Relaxed structures: In0.3125Ga0.6875P/Cd0.0625Mg0.9375S on Ge(110)

Each layer is strained to the substrate's lattice, and an alloy is one quasirandom cell.

A superlattice of the two layers (Cd2Ga22In10Mg30P32S32), relaxed in r2SCAN:
128
Lattice="7.9903 0 0 0 11.3 0 0 0 31.6988" pbc="T T T"
P 1.994 9.918 0.849
In 7.971 0.063 1.038
P 2.004 4.342 0.984
P 5.984 4.299 1
P 5.992 9.833 1.005
In 4.009 0.057 1.075
Ga 4.013 5.614 1.075
Ga 7.97 5.612 1.102
P 0.003 1.733 2.925
P 4.091 7.079 2.923
P 7.893 7.107 2.946
In 2.014 8.527 2.937
Ga 5.974 8.512 2.947
P 3.997 1.644 3.047
Ga 2.015 3.037 2.951
Ga 5.978 3.023 2.994
P 1.999 4.496 4.811
Ga 4.039 0.104 4.901
In 7.96 0.095 4.869
P 5.991 4.398 4.937
Ga 4.023 5.766 4.89
Ga 7.961 5.769 4.898
P 5.903 9.886 4.891
P 2.101 10.01 4.992
P 4.113 1.553 6.77
P 7.882 1.641 6.844
In 2.021 2.994 6.838
P 3.994 7.137 6.846
P 0.003 7.161 6.836
Ga 2.018 8.52 6.843
Ga 5.977 8.499 6.843
Ga 5.98 3.005 6.851
P 1.996 9.917 8.736
In 4.03 0.103 8.832
In 7.954 0.106 8.823
P 5.977 4.366 8.805
Ga 4.024 5.754 8.797
Ga 7.959 5.758 8.799
P 5.993 9.807 8.827
P 2.009 4.469 8.899
P 0.007 1.725 10.777
Ga 2.013 3.039 10.796
Ga 5.983 3.018 10.794
P 4.101 7.066 10.756
P 7.886 7.087 10.769
In 2.012 8.5 10.814
Ga 5.977 8.489 10.779
P 3.997 1.64 10.867
Ga 4.039 0.144 12.742
In 7.961 0.126 12.741
P 2.003 4.488 12.673
Ga 4.031 5.759 12.715
Ga 7.961 5.769 12.724
P 5.901 9.934 12.679
P 5.994 4.376 12.764
P 2.103 10.05 12.829
Ga 5.969 8.452 14.536
In 2.044 2.877 14.613
Ga 5.968 2.887 14.61
P 3.998 7.132 14.635
P 0.006 7.192 14.617
Ga 2.031 8.469 14.58
P 4.118 1.447 14.705
P 7.892 1.586 14.777
S 5.979 4.172 16.623
Mg 7.974 5.642 16.631
S 2.045 9.705 16.623
S 5.942 9.665 16.595
Cd 7.97 11.232 16.646
Mg 4.006 5.642 16.67
Mg 4.015 11.184 16.662
S 2.003 4.244 16.774
Mg 5.982 2.72 18.635
S 3.993 1.29 18.67
Mg 2.004 2.719 18.702
S 3.999 6.964 18.714
S 7.982 6.956 18.694
Mg 1.994 8.345 18.666
Mg 5.992 8.351 18.666
S 7.987 1.348 18.771
S 5.983 4.135 20.635
S 2.002 4.144 20.682
Mg 3.995 5.542 20.684
Mg 7.985 5.537 20.678
S 1.997 9.776 20.652
S 5.988 9.778 20.654
Mg 3.993 11.194 20.674
Mg 7.987 11.181 20.692
S 7.987 1.365 22.619
Mg 5.977 2.741 22.644
Mg 2.001 8.349 22.64
Mg 5.984 8.354 22.647
S 3.993 1.311 22.667
Mg 2.007 2.737 22.672
S 3.995 6.94 22.677
S 7.985 6.952 22.674
S 2.061 9.725 24.647
S 1.996 4.138 24.672
S 5.989 4.133 24.654
Mg 3.994 5.546 24.684
Mg 7.986 5.547 24.68
S 5.925 9.721 24.665
Mg 3.994 11.203 24.662
Cd 7.987 11.192 24.675
S 3.994 1.296 26.668
S 7.987 1.351 26.744
Mg 2.008 2.726 26.664
Mg 5.978 2.729 26.655
S 3.994 6.941 26.695
S 7.987 6.955 26.687
Mg 2.002 8.346 26.651
Mg 5.983 8.351 26.678
S 1.999 4.16 28.631
S 5.987 4.164 28.623
S 1.997 9.748 28.639
Mg 3.993 5.541 28.692
Mg 7.988 5.538 28.683
S 5.989 9.747 28.683
Mg 3.993 11.17 28.66
Mg 7.989 11.158 28.669
S 4.001 1.399 30.586
S 7.981 1.403 30.564
Mg 1.993 8.33 30.64
Mg 1.995 2.818 30.663
Mg 5.992 2.821 30.651
S 3.998 6.899 30.743
Mg 5.994 8.342 30.698
S 7.984 6.883 30.751
